Relaxed structures: Pm-3m Pd3Sn(110) on Pm-3n V3Sn(110)

3 cells of Pd3Sn(110) on 2 of V3Sn(110), with [1-11] along [1-10]; the film is strained by +0.8% and +0.8% in the plane and −0.4% along its normal. The learned potential PET-MAD placed the film on the substrate, for up to three pairs of terminations. DFT then relaxed up to 6 Å on each side of the interface, with the rest of the substrate held and the rest of the film rigid, and the same atoms of each slab alone.

The interface (45 Pd, 31 Sn and 48 V atoms), relaxed in r2SCAN+rVV10:
124
Lattice="0 6.9687 0 -9.8552 0 0 0 0 40.32" pbc="T T F"
Sn -9.853 0.011 6.854
Sn -4.925 0.011 6.854
Sn -7.389 3.467 6.856
Sn -2.462 3.467 6.856
V -9.853 4.309 7.797
V -4.925 4.309 7.797
V -7.39 6.139 7.802
V -2.462 6.139 7.802
V -8.625 1.741 8.689
V -6.157 1.738 8.691
V -3.698 1.741 8.689
V -1.229 1.738 8.691
V -7.395 4.414 9.447
V -2.467 4.414 9.447
V -4.931 6.039 9.444
V -0.003 6.039 9.444
Sn -4.93 3.485 10.393
Sn -0.002 3.485 10.393
Sn -7.394 6.967 10.393
Sn -2.466 6.967 10.393
V -4.93 0.873 11.221
V -0.003 0.873 11.221
V -7.394 2.613 11.221
V -2.467 2.613 11.221
V -8.623 5.226 12.099
V -6.16 5.226 12.099
V -3.696 5.226 12.099
V -1.232 5.226 12.099
V -7.391 0.871 12.97
V -2.464 0.871 12.97
V -4.928 2.613 12.97
V 0 2.613 12.97
Sn -4.928 0 13.841
Sn 0 0 13.841
Sn -7.391 3.484 13.841
Sn -2.464 3.484 13.841
V -9.849 4.346 14.67
V -4.927 4.341 14.669
V -7.387 6.089 14.663
V -2.458 6.098 14.679
V -8.639 1.769 15.523
V -3.709 1.758 15.516
V -6.178 1.734 15.57
V -1.249 1.738 15.57
V -7.37 4.359 16.436
V -2.452 4.383 16.455
V -5.008 6.105 16.461
V -0.102 6.102 16.46
Sn -7.51 0 17.233
Sn -2.561 0.035 17.251
Sn -9.833 3.474 17.268
Sn -4.91 3.457 17.275
V -7.382 2.544 18.215
V -5.028 0.892 18.251
V -0.088 0.936 18.304
V -2.471 2.556 18.265
V -6.069 5.35 18.828
V -1.102 5.357 18.836
V -3.61 5.171 19.033
V -8.491 5.095 19.155
V -7.345 0.604 19.836
V -0.73 2.911 19.829
V -2.467 0.56 19.889
V -5.672 2.926 19.885
Pd -0.072 0.169 20.854
Pd -4.929 0.257 20.858
Pd -8.275 2.742 20.877
Pd -3.342 2.694 20.938
Pd -1.919 5.058 21.141
Pd -6.781 5.001 21.173
Pd -2.557 0.412 22.433
Pd -5.86 2.567 22.372
Pd -9.242 4.932 22.359
Sn -4.3 4.952 22.423
Sn -7.562 0.289 22.593
Sn -0.937 2.642 22.59
Pd -5.037 0.291 23.78
Pd -0.131 0.299 23.829
Pd -8.322 2.639 23.796
Pd -3.457 2.669 23.831
Pd -6.71 4.903 23.901
Pd -1.807 5.018 23.884
Sn -9.178 4.955 25.224
Pd -7.511 0.316 25.272
Sn -2.618 0.334 25.29
Sn -5.874 2.622 25.282
Pd -0.957 2.643 25.265
Pd -4.242 4.973 25.253
Pd -5.063 0.316 26.643
Pd -0.136 0.316 26.643
Pd -8.348 2.639 26.643
Pd -3.421 2.639 26.643
Pd -6.706 4.962 26.643
Pd -1.778 4.962 26.643
Sn -7.527 0.316 28.049
Pd -2.599 0.316 28.049
Pd -5.884 2.639 28.049
Sn -0.957 2.639 28.049
Pd -9.169 4.962 28.049
Sn -4.242 4.962 28.049
Pd -5.061 0.32 29.457
Pd -0.136 0.317 29.456
Pd -8.346 2.643 29.457
Pd -3.421 2.64 29.456
Pd -6.706 4.963 29.456
Pd -1.776 4.966 29.457
Pd -7.526 0.317 30.816
Sn -2.598 0.317 30.816
Sn -5.883 2.64 30.816
Pd -0.956 2.64 30.816
Sn -9.168 4.962 30.816
Pd -4.241 4.963 30.816
Pd -5.077 0.299 32.282
Pd -0.122 0.337 32.284
Pd -8.362 2.622 32.282
Pd -3.407 2.659 32.284
Pd -1.792 4.945 32.282
Pd -6.692 4.982 32.284
Sn -7.527 0.319 33.547
Pd -2.599 0.318 33.498
Pd -5.884 2.64 33.498
Sn -0.957 2.642 33.547
Pd -9.169 4.963 33.498
Sn -4.242 4.965 33.547

The strained slab of Pm-3m Pd3Sn(110) alone (45 Pd and 15 Sn atoms), relaxed in r2SCAN+rVV10:
60
Lattice="0 6.9687 0 -9.8552 0 0 0 0 25.6" pbc="T T F"
Pd -5.034 0.247 6.629
Pd -0.097 0.25 6.628
Pd -8.319 2.57 6.629
Pd -3.382 2.573 6.628
Pd -6.668 4.896 6.628
Pd -1.749 4.893 6.629
Sn -7.493 0.249 7.831
Sn -0.923 2.572 7.831
Sn -4.208 4.895 7.831
Pd -2.566 0.249 7.915
Pd -5.851 2.572 7.915
Pd -9.136 4.895 7.915
Pd -0.106 0.248 9.309
Pd -5.026 0.253 9.31
Pd -8.31 2.575 9.31
Pd -3.391 2.571 9.309
Pd -6.676 4.894 9.309
Pd -1.74 4.898 9.31
Pd -7.494 0.25 10.661
Sn -2.566 0.25 10.677
Sn -5.851 2.573 10.677
Pd -0.924 2.573 10.661
Sn -9.136 4.896 10.677
Pd -4.209 4.896 10.661
Pd -5.03 0.25 12.069
Pd -0.103 0.25 12.069
Pd -8.316 2.573 12.069
Pd -3.388 2.573 12.069
Pd -6.673 4.896 12.069
Pd -1.745 4.896 12.069
Sn -7.494 0.25 13.475
Pd -2.567 0.25 13.475
Pd -5.852 2.573 13.475
Sn -0.924 2.573 13.475
Pd -9.137 4.896 13.475
Sn -4.209 4.896 13.475
Pd -5.029 0.254 14.882
Pd -0.104 0.251 14.881
Pd -8.314 2.577 14.882
Pd -3.389 2.574 14.881
Pd -6.674 4.897 14.881
Pd -1.744 4.9 14.882
Pd -7.493 0.251 16.242
Sn -2.566 0.251 16.241
Sn -5.851 2.574 16.241
Pd -0.923 2.574 16.242
Sn -9.136 4.897 16.241
Pd -4.208 4.897 16.242
Pd -5.044 0.233 17.707
Pd -0.089 0.271 17.71
Pd -8.329 2.556 17.707
Pd -3.374 2.594 17.71
Pd -6.66 4.917 17.71
Pd -1.759 4.879 17.707
Pd -2.566 0.252 18.923
Pd -5.851 2.575 18.923
Pd -9.136 4.897 18.923
Sn -7.494 0.254 18.973
Sn -0.924 2.576 18.973
Sn -4.209 4.899 18.973

The interface (45 Pd, 31 Sn and 48 V atoms), relaxed in r2SCAN+rVV10:
124
Lattice="0 6.9687 0 -9.8552 0 0 0 0 40.32" pbc="T T F"
Sn -9.853 0.011 6.84
Sn -4.925 0.011 6.84
Sn -7.389 3.467 6.842
Sn -2.462 3.467 6.842
V -9.853 4.309 7.782
V -4.925 4.309 7.782
V -7.39 6.139 7.787
V -2.462 6.139 7.787
V -8.625 1.741 8.674
V -6.157 1.738 8.677
V -3.698 1.741 8.674
V -1.229 1.738 8.677
V -7.395 4.414 9.432
V -2.467 4.414 9.432
V -4.931 6.039 9.43
V -0.003 6.039 9.43
Sn -4.93 3.485 10.378
Sn -0.002 3.485 10.378
Sn -7.394 6.967 10.379
Sn -2.466 6.967 10.379
V -4.93 0.873 11.206
V -0.003 0.873 11.206
V -7.394 2.613 11.207
V -2.467 2.613 11.207
V -8.623 5.226 12.084
V -6.16 5.226 12.084
V -3.696 5.226 12.084
V -1.232 5.226 12.084
V -7.391 0.871 12.955
V -2.464 0.871 12.955
V -4.928 2.613 12.955
V 0 2.613 12.955
Sn -4.928 0 13.826
Sn 0 0 13.826
Sn -7.391 3.484 13.826
Sn -2.464 3.484 13.826
V -0.001 4.356 14.641
V -7.381 6.094 14.649
V -4.929 4.34 14.675
V -2.448 6.086 14.663
V -6.163 1.75 15.532
V -1.24 1.738 15.549
V -8.627 1.753 15.493
V -3.699 1.754 15.496
V -7.347 4.364 16.427
V -2.445 4.362 16.438
V -4.991 6.075 16.449
V -0.067 6.107 16.438
Sn -7.459 0.037 17.206
Sn -2.562 0.023 17.243
Sn -9.807 3.467 17.227
Sn -4.896 3.428 17.271
V -0.044 0.915 18.213
V -2.414 2.556 18.24
V -5.013 0.877 18.319
V -7.404 2.576 18.303
V -6.056 5.337 18.78
V -1.115 5.329 18.772
V -8.522 5.175 19.023
V -3.565 5.072 19.105
V -7.343 0.525 19.832
V -0.635 2.853 19.799
V -2.226 0.587 19.869
V -5.484 2.863 19.872
Pd -9.736 0.249 20.814
Pd -3.168 2.752 20.93
Sn -4.8 0.265 21.008
Sn -8.093 2.875 21.085
Pd -6.54 5.083 21.154
Sn -1.628 5.014 21.331
Pd -7.352 0.466 22.434
Pd -0.685 2.624 22.44
Pd -5.63 2.664 22.44
Pd -4.061 5.03 22.423
Pd -8.989 5.064 22.434
Pd -2.384 0.426 22.47
Pd -4.859 0.383 23.841
Sn -3.203 2.725 23.844
Sn -9.755 0.382 23.855
Pd -8.101 2.741 23.867
Sn -6.494 5.047 23.932
Pd -1.558 5.022 23.95
Pd -7.309 0.405 25.278
Pd -2.393 0.405 25.285
Pd -5.648 2.702 25.284
Pd -0.726 2.685 25.279
Pd -8.945 5.045 25.273
Pd -4.03 5.031 25.265
Pd -9.768 0.39 26.67
Sn -4.84 0.39 26.67
Sn -8.125 2.713 26.67
Pd -3.197 2.713 26.67
Pd -6.482 5.035 26.67
Sn -1.555 5.035 26.67
Pd -7.304 0.39 28.076
Pd -2.376 0.39 28.076
Pd -5.661 2.713 28.076
Pd -0.734 2.713 28.076
Pd -8.946 5.035 28.076
Pd -4.019 5.035 28.076
Sn -9.767 0.388 29.47
Pd -4.839 0.389 29.481
Pd -8.124 2.712 29.481
Sn -3.197 2.711 29.47
Sn -6.482 5.034 29.47
Pd -1.554 5.035 29.481
Pd -7.298 0.394 30.825
Pd -2.38 0.382 30.826
Pd -5.665 2.705 30.826
Pd -0.728 2.717 30.825
Pd -8.95 5.028 30.826
Pd -4.013 5.04 30.825
Pd -9.764 0.389 32.202
Pd -3.193 2.712 32.202
Pd -6.479 5.035 32.202
Sn -4.837 0.387 32.364
Sn -8.122 2.71 32.364
Sn -1.552 5.033 32.364
Pd -7.299 0.387 33.518
Pd -2.373 0.386 33.516
Pd -5.658 2.709 33.516
Pd -0.729 2.709 33.518
Pd -8.943 5.032 33.516
Pd -4.014 5.032 33.518

The strained slab of Pm-3m Pd3Sn(110) alone (45 Pd and 15 Sn atoms), relaxed in r2SCAN+rVV10:
60
Lattice="0 6.9687 0 -9.8552 0 0 0 0 25.6" pbc="T T F"
Pd -9.749 0.385 6.641
Pd -3.179 2.708 6.641
Pd -6.464 5.03 6.641
Sn -4.821 0.385 6.656
Sn -8.106 2.708 6.656
Sn -1.536 5.031 6.656
Pd -7.28 0.393 7.879
Pd -2.363 0.377 7.88
Pd -5.648 2.7 7.88
Pd -0.71 2.716 7.879
Pd -8.933 5.023 7.88
Pd -3.995 5.039 7.879
Sn -9.749 0.385 9.356
Pd -4.822 0.385 9.351
Pd -8.107 2.708 9.351
Sn -3.179 2.708 9.356
Sn -6.464 5.03 9.356
Pd -1.536 5.03 9.351
Pd -7.291 0.385 10.719
Pd -2.352 0.384 10.719
Pd -5.637 2.707 10.719
Pd -0.721 2.707 10.719
Pd -8.922 5.03 10.719
Pd -4.006 5.03 10.719
Pd -9.749 0.384 12.127
Sn -4.822 0.384 12.127
Sn -8.107 2.707 12.127
Pd -3.179 2.707 12.127
Pd -6.464 5.03 12.127
Sn -1.536 5.03 12.127
Pd -7.285 0.384 13.532
Pd -2.358 0.384 13.532
Pd -5.643 2.707 13.532
Pd -0.715 2.707 13.532
Pd -8.928 5.03 13.532
Pd -4 5.03 13.532
Sn -9.749 0.382 14.927
Pd -4.821 0.383 14.937
Pd -8.106 2.706 14.937
Sn -3.179 2.705 14.927
Sn -6.464 5.028 14.927
Pd -1.536 5.029 14.937
Pd -7.28 0.389 16.282
Pd -2.362 0.377 16.282
Pd -5.647 2.699 16.282
Pd -0.71 2.711 16.282
Pd -8.932 5.022 16.282
Pd -3.995 5.034 16.282
Pd -9.745 0.384 17.658
Pd -3.175 2.706 17.658
Pd -6.46 5.029 17.658
Sn -4.819 0.382 17.82
Sn -8.104 2.704 17.82
Sn -1.534 5.027 17.82
Pd -7.28 0.381 18.974
Pd -2.355 0.38 18.972
Pd -5.64 2.703 18.972
Pd -0.71 2.704 18.974
Pd -8.925 5.026 18.972
Pd -3.995 5.027 18.974

The interface (45 Pd, 31 Sn and 48 V atoms), relaxed in r2SCAN+rVV10:
124
Lattice="0 6.9687 0 -9.8552 0 0 0 0 40.32" pbc="T T F"
Sn -9.853 0.011 6.519
Sn -4.925 0.011 6.519
Sn -7.389 3.467 6.521
Sn -2.462 3.467 6.521
V -9.853 4.309 7.462
V -4.925 4.309 7.462
V -7.39 6.139 7.467
V -2.462 6.139 7.467
V -8.625 1.741 8.353
V -6.157 1.738 8.356
V -3.698 1.741 8.353
V -1.229 1.738 8.356
V -7.395 4.414 9.111
V -2.467 4.414 9.111
V -4.931 6.039 9.109
V -0.003 6.039 9.109
Sn -4.93 3.485 10.057
Sn -0.002 3.485 10.057
Sn -7.394 6.967 10.058
Sn -2.466 6.967 10.058
V -4.93 0.873 10.886
V -0.003 0.873 10.886
V -7.394 2.613 10.886
V -2.467 2.613 10.886
V -8.623 5.226 11.763
V -6.16 5.226 11.763
V -3.696 5.226 11.763
V -1.232 5.226 11.763
V -7.391 0.871 12.635
V -2.464 0.871 12.635
V -4.928 2.613 12.635
V 0 2.613 12.635
Sn -4.928 0 13.506
Sn 0 0 13.506
Sn -7.391 3.484 13.506
Sn -2.464 3.484 13.506
V -9.849 4.349 14.345
V -4.928 4.354 14.328
V -7.389 6.1 14.332
V -2.471 6.102 14.342
V -8.621 1.744 15.228
V -6.158 1.742 15.208
V -3.688 1.733 15.228
V -1.228 1.744 15.225
V -7.399 4.343 16.119
V -2.449 4.363 16.119
V -9.852 6.085 16.119
V -4.907 6.111 16.117
Sn -4.933 3.507 16.913
Sn -7.371 6.945 16.92
Sn -9.852 3.499 16.959
Sn -2.451 6.948 16.954
V -9.818 0.918 17.806
V -4.926 0.921 17.822
V -7.376 2.562 17.823
V -2.489 2.558 17.801
V -6.151 5.222 18.742
V -3.674 5.175 18.712
V -1.226 5.223 18.729
V -8.628 5.272 18.715
V -7.528 0.868 19.477
V -2.494 0.937 19.517
V -9.797 2.532 19.519
V -4.764 2.616 19.469
Pd -0.113 0.116 20.33
Pd -2.327 3.358 20.327
Pd -7.313 3.541 20.278
Pd -4.979 6.905 20.276
Pd -4.731 4.309 21.296
Pd -7.561 6.135 21.297
Sn -9.662 4.365 21.471
Sn -2.626 6.069 21.469
Sn -6.138 1.741 21.858
Pd -3.469 1.594 22.17
Pd -8.808 1.873 22.176
Pd -2.167 3.941 22.988
Pd -6.96 4.037 23.005
Pd -5.327 6.408 23.005
Pd -0.263 6.494 22.986
Sn -1.209 1.736 24.23
Pd -9.46 3.99 24.212
Pd -2.822 6.454 24.208
Sn -4.528 4.064 24.305
Sn -7.756 6.385 24.303
Pd -6.142 1.74 24.434
Pd -8.666 1.697 25.585
Pd -3.611 1.785 25.57
Pd -7.018 4.065 25.728
Pd -2.027 4.09 25.715
Pd -5.261 6.386 25.731
Pd -0.399 6.361 25.713
Sn -6.142 1.736 27.075
Pd -1.214 1.736 27.075
Sn -9.427 4.059 27.075
Pd -4.499 4.059 27.075
Pd -7.784 6.382 27.075
Sn -2.857 6.382 27.075
Pd -8.605 1.736 28.481
Pd -3.678 1.736 28.481
Pd -6.963 4.059 28.481
Pd -2.035 4.059 28.481
Pd -5.32 6.382 28.481
Pd -0.393 6.382 28.481
Pd -6.132 1.749 29.881
Sn -1.229 1.712 29.863
Sn -4.514 4.035 29.863
Pd -9.417 4.072 29.881
Sn -7.799 6.358 29.863
Pd -2.846 6.394 29.881
Pd -8.631 1.696 31.187
Pd -2.06 4.019 31.187
Pd -5.346 6.341 31.187
Pd -3.718 1.679 31.36
Pd -7.003 4.002 31.36
Pd -0.433 6.325 31.36
Pd -1.216 1.731 32.57
Pd -4.501 4.053 32.57
Pd -7.786 6.376 32.57
Sn -6.114 1.776 32.691
Sn -9.399 4.098 32.691
Sn -2.829 6.421 32.691
Pd -8.518 1.859 33.826
Pd -1.948 4.181 33.826
Pd -5.233 6.504 33.826

The strained slab of Pm-3m Pd3Sn(110) alone (45 Pd and 15 Sn atoms), relaxed in r2SCAN+rVV10:
60
Lattice="0 6.9687 0 -9.8552 0 0 0 0 26.88" pbc="T T F"
Pd -6.891 4.033 6.697
Pd -1.872 4.161 6.748
Pd -5.193 6.391 6.718
Sn -6.082 1.717 7.838
Pd -1.177 1.73 7.939
Sn -9.328 4.048 7.879
Pd -4.409 4.017 7.921
Sn -2.751 6.402 7.875
Pd -7.686 6.373 7.95
Pd -3.672 1.671 9.143
Pd -8.518 1.744 9.152
Pd -0.321 6.334 9.168
Pd -6.869 4.042 9.336
Pd -2.015 4.005 9.365
Pd -5.235 6.32 9.356
Pd -6.078 1.703 10.634
Pd -9.358 4.034 10.641
Pd -2.75 6.391 10.647
Sn -1.129 1.705 10.657
Sn -4.423 4.024 10.689
Sn -7.726 6.366 10.673
Pd -8.537 1.72 12.024
Pd -3.59 1.733 12.013
Pd -0.298 6.363 12.03
Pd -6.887 4.034 12.075
Pd -1.95 4.058 12.091
Pd -5.231 6.372 12.084
Sn -6.064 1.714 13.445
Pd -1.137 1.714 13.445
Sn -9.349 4.037 13.445
Pd -4.422 4.037 13.445
Pd -7.707 6.36 13.445
Sn -2.779 6.36 13.445
Pd -8.528 1.714 14.851
Pd -3.6 1.714 14.851
Pd -6.886 4.037 14.851
Pd -1.958 4.037 14.851
Pd -5.243 6.36 14.851
Pd -0.315 6.36 14.851
Sn -1.152 1.69 16.233
Sn -4.437 4.013 16.233
Sn -7.722 6.335 16.233
Pd -6.054 1.727 16.251
Pd -9.339 4.049 16.251
Pd -2.769 6.372 16.251
Pd -8.553 1.673 17.557
Pd -1.983 3.996 17.557
Pd -5.268 6.319 17.557
Pd -3.641 1.657 17.73
Pd -6.926 3.98 17.73
Pd -0.355 6.303 17.73
Pd -1.139 1.708 18.94
Pd -4.424 4.031 18.94
Pd -7.709 6.354 18.94
Sn -6.036 1.753 19.061
Sn -9.321 4.076 19.061
Sn -2.751 6.399 19.061
Pd -8.441 1.836 20.196
Pd -1.871 4.159 20.196
Pd -5.156 6.482 20.196
